Relaxed point defects in Al35N33O3 (P3m1)

Each is one defect in a periodic cell, named by the atoms that it adds and removes. Nearby atoms may have rearranged, and its site needn't be the most stable one. Unless it was free, the lattice is the bulk crystal's, which may come from another functional.

One N vacancy (Al35N32O3, charge +3), relaxed in r2SCAN:
70
Lattice="-4.661 -8.0731 0 -9.3221 0 0 0 0 -9.9285" pbc="T T T"
N -10.891 -8.072 -8.075
N -7.756 -8.069 -8.076
N -12.435 -5.399 -8.075
N -9.325 -5.386 -8.052
N -6.213 -5.398 -8.077
N -10.863 -2.685 -8.076
N -7.781 -2.685 -8.078
N -4.665 -2.696 -8.04
Al -10.869 -6.277 -7.454
Al -7.776 -6.275 -7.454
Al -9.32 -3.601 -7.453
Al -6.218 -3.592 -7.471
Al -3.103 -3.59 -7.472
Al -4.659 -0.898 -7.471
Al -4.662 -5.929 -7.322
Al -7.462 -1.078 -7.323
Al -1.861 -1.076 -7.32
N -10.877 -6.283 -5.567
N -7.764 -6.283 -5.567
N -9.32 -3.588 -5.567
N -6.218 -3.594 -5.578
N -3.099 -3.594 -5.579
N -4.659 -0.891 -5.578
N -4.659 -6.289 -5.547
N -7.774 -0.895 -5.549
N -1.544 -0.895 -5.546
Al -9.323 -5.385 -4.974
Al -4.66 -2.693 -4.972
Al -10.856 -8.053 -4.935
Al -7.79 -8.052 -4.934
Al -12.399 -5.378 -4.934
Al -6.247 -5.378 -4.934
Al -10.866 -2.725 -4.935
Al -7.778 -2.724 -4.936
Al -9.322 -0.002 -4.932
N -9.325 -5.386 -3.078
N -6.215 -5.388 -3.058
N -3.113 -5.388 -3.058
N -7.772 -2.691 -3.06
N -4.664 -2.695 -3.08
N -1.555 -2.689 -3.058
N -6.221 -0.004 -3.058
N -3.106 -0.005 -3.058
N -0.002 -0.003 -3.031
Al -10.871 -6.279 -2.495
Al -7.775 -6.279 -2.494
Al -4.662 -6.277 -2.484
Al -9.322 -3.597 -2.495
Al -6.209 -3.586 -2.484
Al -3.115 -3.586 -2.486
Al -7.766 -0.903 -2.485
Al -4.661 -0.908 -2.484
Al -1.556 -0.901 -2.482
O -4.659 -6.071 -0.667
O -7.584 -1.005 -0.668
O -1.728 -1.001 -0.664
N -10.898 -6.294 -0.597
N -7.747 -6.292 -0.597
N -9.32 -3.566 -0.597
N -6.215 -3.592 -0.584
N -3.105 -3.588 -0.586
N -4.657 -0.899 -0.585
Al -6.215 -5.379 -0.052
Al -7.763 -2.697 -0.053
Al -3.112 -0.004 -0.05
Al -9.325 -5.386 -0.026
Al -3.107 -5.376 -0.049
Al -4.662 -2.694 -0.026
Al -1.558 -2.697 -0.05
Al -6.207 -0.006 -0.05

One N vacancy (Al35N32O3, charge -1), loosely relaxed in r2SCAN:
70
Lattice="-4.661 -8.0731 0 -9.3221 0 0 0 0 -9.9285" pbc="T T T"
Al -9.331 -5.388 -9.91
Al -3.128 -5.38 -9.91
Al -1.568 -2.697 -9.919
Al -6.224 -0.024 -9.907
Al -3.116 -0.012 -9.91
N -6.263 -5.28 -8.08
N -7.716 -2.757 -8.086
N -1.584 -2.667 -8.067
N -3.134 -0.036 -8.061
N -9.344 -5.39 -8.025
N -3.186 -5.434 -8.034
N -4.658 -2.689 -8.042
N -6.302 -0.043 -8.03
Al -4.844 -6.387 -7.457
Al -10.919 -6.305 -7.461
Al -7.715 -6.314 -7.471
Al -3.113 -3.589 -7.464
Al -9.323 -3.518 -7.47
Al -4.675 -0.903 -7.461
Al -1.274 -0.718 -7.458
Al -6.195 -3.566 -7.45
Al -7.93 -0.994 -7.404
N -10.871 -6.283 -5.557
N -7.764 -6.273 -5.556
N -9.31 -3.587 -5.554
N -3.09 -3.586 -5.559
N -4.646 -0.891 -5.555
N -4.646 -6.267 -5.499
N -6.2 -3.587 -5.544
N -7.721 -0.91 -5.457
N -1.536 -0.886 -5.497
Al -7.749 -8.069 -4.989
Al -12.422 -5.379 -4.978
Al -9.32 -5.382 -4.994
Al -6.208 -5.388 -4.976
Al -10.86 -2.677 -4.989
Al -7.758 -2.7 -4.958
Al -4.647 -2.686 -4.98
Al -9.302 -0.004 -4.968
Al -6.193 0 -4.962
N -10.864 -8.068 -3.054
N -7.767 -8.071 -3.069
N -12.42 -5.382 -3.066
N -9.325 -5.386 -3.074
N -6.219 -5.387 -3.072
N -10.871 -2.695 -3.069
N -7.768 -2.705 -3.059
N -4.652 -2.689 -3.08
N -9.314 -0.001 -2.999
Al -10.872 -6.279 -2.487
Al -7.769 -6.281 -2.498
Al -4.658 -6.266 -2.505
Al -9.321 -3.595 -2.496
Al -6.203 -3.591 -2.498
Al -3.102 -3.588 -2.485
Al -7.748 -0.909 -2.506
Al -4.653 -0.897 -2.481
Al -1.558 -0.902 -2.502
O -4.666 -6.03 -0.696
O -7.558 -1.033 -0.692
O -1.763 -1.022 -0.689
N -10.911 -6.302 -0.584
N -7.751 -6.295 -0.6
N -9.324 -3.569 -0.6
N -6.203 -3.589 -0.623
N -3.106 -3.597 -0.593
N -4.666 -0.896 -0.589
Al -6.221 -5.363 -0.001
Al -7.745 -2.716 -0.008
Al -4.664 -2.695 -0.004

One N vacancy (Al35N32O3, charge -3), loosely relaxed in r2SCAN:
70
Lattice="-4.661 -8.0731 0 -9.3221 0 0 0 0 -9.9285" pbc="T T T"
Al -9.319 -5.384 -9.9
Al -6.196 -5.413 -9.886
Al -3.12 -5.366 -9.906
Al -7.778 -2.669 -9.889
Al -4.65 -2.686 -9.912
Al -1.507 -2.593 -9.854
Al -6.202 -0.022 -9.906
Al -2.987 -0.01 -9.852
N -3.207 -5.461 -8.035
N -9.348 -5.4 -8.016
N -6.253 -5.297 -8.026
N -7.717 -2.767 -8.03
N -1.619 -2.786 -8.003
N -4.674 -2.698 -8.018
N -6.331 -0.049 -8.035
N -3.223 -0.011 -8.002
Al -1.185 -0.675 -7.673
Al -10.934 -6.315 -7.457
Al -7.727 -6.318 -7.455
Al -9.334 -3.542 -7.458
Al -4.826 -6.451 -7.426
Al -6.201 -3.578 -7.417
Al -3.146 -3.631 -7.442
Al -7.998 -0.95 -7.437
Al -4.718 -0.908 -7.443
N -10.879 -6.283 -5.545
N -7.769 -6.261 -5.546
N -9.306 -3.598 -5.547
N -6.204 -3.58 -5.514
N -3.116 -3.589 -5.54
N -4.669 -0.906 -5.539
N -1.564 -0.905 -5.518
N -4.656 -6.186 -5.427
N -7.695 -0.935 -5.439
Al -13.969 -8.058 -5.177
Al -9.322 -5.383 -4.983
Al -1.549 -2.677 -5.036
Al -3.094 -0.004 -5.037
Al -6.222 -5.366 -4.946
Al -3.102 -5.362 -4.941
Al -7.761 -2.701 -4.948
Al -4.655 -2.688 -4.942
Al -6.199 -0.007 -4.944
N -13.971 -8.067 -3.068
N -7.79 -8.049 -3.123
N -9.325 -5.383 -3.068
N -10.864 -2.723 -3.123
N -10.849 -8.057 -3.042
N -12.399 -5.367 -3.041
N -6.235 -5.37 -3.048
N -7.769 -2.712 -3.049
N -4.651 -2.686 -3.037
Al -1.565 -0.905 -2.634
Al -10.865 -6.274 -2.466
Al -7.771 -6.285 -2.487
Al -4.657 -6.27 -2.545
Al -9.327 -3.588 -2.485
Al -7.758 -0.898 -2.541
Al -6.211 -3.586 -2.439
Al -3.079 -3.572 -2.443
Al -4.631 -0.881 -2.443
O -1.88 -1.093 -0.892
O -4.642 -5.971 -0.747
O -7.484 -1.043 -0.746
N -10.899 -6.294 -0.571
N -7.752 -6.289 -0.597
N -9.321 -3.575 -0.593
N -6.212 -3.592 -0.565
N -3.074 -3.575 -0.554
N -4.626 -0.874 -0.553

One N vacancy (Al35N32O3, charge -2, atomic moments summing to 0.3 μB), loosely relaxed in r2SCAN:
70
Lattice="-4.661 -8.0731 0 -9.3221 0 0 0 0 -9.9285" pbc="T T T"
Al -9.325 -5.386 -9.898
Al -6.206 -5.388 -9.906
Al -3.129 -5.381 -9.906
Al -7.758 -2.693 -9.914
Al -4.662 -2.693 -9.924
Al -1.554 -2.67 -9.898
Al -6.219 -0.023 -9.904
Al -3.074 -0.011 -9.886
N -6.245 -5.294 -8.05
N -7.72 -2.739 -8.058
N -9.343 -5.391 -8.013
N -3.191 -5.439 -8.032
N -4.669 -2.695 -8.033
N -1.6 -2.717 -8.049
N -6.309 -0.044 -8.031
N -3.172 -0.028 -8.036
Al -10.926 -6.309 -7.456
Al -7.711 -6.319 -7.461
Al -3.126 -3.602 -7.456
Al -9.327 -3.517 -7.46
Al -4.693 -0.907 -7.452
Al -1.233 -0.691 -7.542
Al -4.819 -6.441 -7.436
Al -6.206 -3.57 -7.438
Al -7.977 -0.941 -7.407
N -3.099 -3.585 -5.551
N -10.872 -6.281 -5.549
N -7.767 -6.27 -5.547
N -4.653 -6.218 -5.455
N -9.311 -3.59 -5.546
N -6.204 -3.583 -5.534
N -4.654 -0.895 -5.546
N -1.553 -0.895 -5.514
N -7.699 -0.927 -5.435
Al -13.961 -8.067 -5.071
Al -9.32 -5.382 -4.986
Al -6.216 -5.374 -4.96
Al -3.1 -5.37 -4.963
Al -4.652 -2.687 -4.968
Al -1.544 -2.671 -5.006
Al -6.193 -0.001 -4.952
Al -3.088 -0.002 -5.004
Al -7.759 -2.702 -4.95
N -7.777 -8.062 -3.085
N -12.409 -5.375 -3.056
N -9.326 -5.385 -3.068
N -6.23 -5.379 -3.059
N -10.87 -2.706 -3.087
N -7.771 -2.71 -3.051
N -4.655 -2.688 -3.064
N -13.976 -8.072 -3.042
N -10.856 -8.06 -3.046
Al -1.561 -0.903 -2.554
Al -10.87 -6.276 -2.474
Al -7.771 -6.281 -2.488
Al -4.658 -6.268 -2.531
Al -9.325 -3.593 -2.488
Al -6.208 -3.59 -2.472
Al -3.096 -3.584 -2.471
Al -7.753 -0.903 -2.528
Al -4.647 -0.892 -2.465
O -1.817 -1.056 -0.768
O -4.657 -6.001 -0.729
O -7.523 -1.039 -0.724
N -10.904 -6.297 -0.575
N -7.753 -6.293 -0.594
N -9.324 -3.57 -0.593
N -6.21 -3.594 -0.597
N -3.099 -3.593 -0.581
N -4.652 -0.888 -0.575

One N vacancy (Al35N32O3, charge +2, atomic moments summing to 0.3 μB), relaxed in r2SCAN:
70
Lattice="-4.661 -8.0731 0 -9.3221 0 0 0 0 -9.9285" pbc="T T T"
N -9.323 -5.385 -8.052
N -6.205 -5.401 -8.065
N -3.119 -5.403 -8.063
N -10.865 -2.676 -8.063
N -7.778 -2.677 -8.065
N -6.237 -0.004 -8.064
N -3.088 -0.002 -8.063
N -4.664 -2.695 -8.041
Al -10.872 -6.28 -7.456
Al -7.771 -6.278 -7.455
Al -9.32 -3.595 -7.455
Al -6.209 -3.588 -7.461
Al -3.113 -3.586 -7.459
Al -4.66 -0.907 -7.46
Al -4.662 -6.137 -7.379
Al -7.644 -0.973 -7.38
Al -1.676 -0.97 -7.376
N -10.877 -6.282 -5.565
N -7.766 -6.282 -5.564
N -9.321 -3.588 -5.565
N -6.217 -3.592 -5.568
N -3.102 -3.592 -5.568
N -4.66 -0.894 -5.568
N -4.66 -6.287 -5.538
N -7.773 -0.896 -5.539
N -1.548 -0.896 -5.534
Al -10.864 -8.064 -4.953
Al -7.784 -8.064 -4.951
Al -12.414 -5.379 -4.952
Al -9.324 -5.385 -4.975
Al -6.233 -5.378 -4.953
Al -10.873 -2.712 -4.951
Al -7.773 -2.712 -4.953
Al -4.662 -2.694 -4.971
Al -0.001 -0.002 -4.931
N -9.325 -5.385 -3.074
N -6.216 -5.388 -3.064
N -3.113 -5.389 -3.064
N -7.773 -2.691 -3.064
N -4.664 -2.695 -3.074
N -1.555 -2.69 -3.062
N -6.222 -0.004 -3.064
N -3.106 -0.004 -3.062
N -0.002 -0.003 -3.016
Al -10.874 -6.28 -2.498
Al -7.771 -6.28 -2.497
Al -4.663 -6.274 -2.485
Al -9.322 -3.593 -2.497
Al -6.212 -3.589 -2.486
Al -3.112 -3.589 -2.488
Al -7.762 -0.904 -2.485
Al -4.662 -0.904 -2.488
Al -1.56 -0.903 -2.483
O -4.659 -6.06 -0.667
O -7.574 -1.01 -0.668
O -1.738 -1.007 -0.665
N -10.899 -6.295 -0.598
N -7.744 -6.294 -0.597
N -9.32 -3.565 -0.597
N -6.215 -3.592 -0.586
N -3.104 -3.589 -0.587
N -4.657 -0.898 -0.587
Al -9.324 -5.386 -0.024
Al -6.215 -5.376 -0.032
Al -3.106 -5.373 -0.03
Al -7.76 -2.698 -0.032
Al -4.662 -2.694 -0.016
Al -1.56 -2.699 -0.03
Al -6.204 -0.008 -0.031
Al -3.114 -0.006 -0.03
